Relaxed surfaces of TlOBr (Pmmn)

Miller indices refer to the conventional cell with roughly a = 3.8 Å, b = 4.2 Å, c = 8.6 Å. A slab's termination, or an adsorbate's site, needn't be the most stable one. Unless it was free, the lattice is the bulk crystal's, which may come from another functional.

A (001) slab (4 Br, 4 O and 4 Tl atoms), relaxed in r2SCAN+rVV10:
12
Lattice="3.7787 0 0 0 4.1639 0 0 0 29.2357" pbc="T T F"
Br 2.834 3.123 7.189
Tl 0.945 3.123 9.176
O 0.945 1.041 9.922
O 2.834 3.123 10.572
Tl 2.834 1.041 11.317
Br 0.945 1.041 13.303
Br 2.834 3.123 15.933
Tl 0.945 3.123 17.918
O 0.945 1.041 18.663
O 2.834 3.123 19.313
Tl 2.834 1.041 20.06
Br 0.945 1.041 22.046

A (001) slab (6 Br, 6 O and 6 Tl atoms), relaxed in r2SCAN+rVV10 with the first 6 atoms held:
18
Lattice="3.7787 0 0 0 4.1639 0 0 0 37.9588" pbc="T T F"
Br 2.834 3.123 15.923
Tl 0.945 3.123 17.909
O 0.945 1.041 18.655
O 2.834 3.123 19.304
Tl 2.834 1.041 20.049
Br 0.945 1.041 22.036
Br 2.834 3.123 7.189
Tl 0.945 3.123 9.176
O 0.945 1.041 9.922
O 2.834 3.123 10.572
Tl 2.834 1.041 11.317
Br 0.945 1.041 13.303
Br 2.834 3.123 24.656
Tl 0.945 3.123 26.642
O 0.945 1.041 27.387
O 2.834 3.123 28.036
Tl 2.834 1.041 28.783
Br 0.945 1.041 30.769
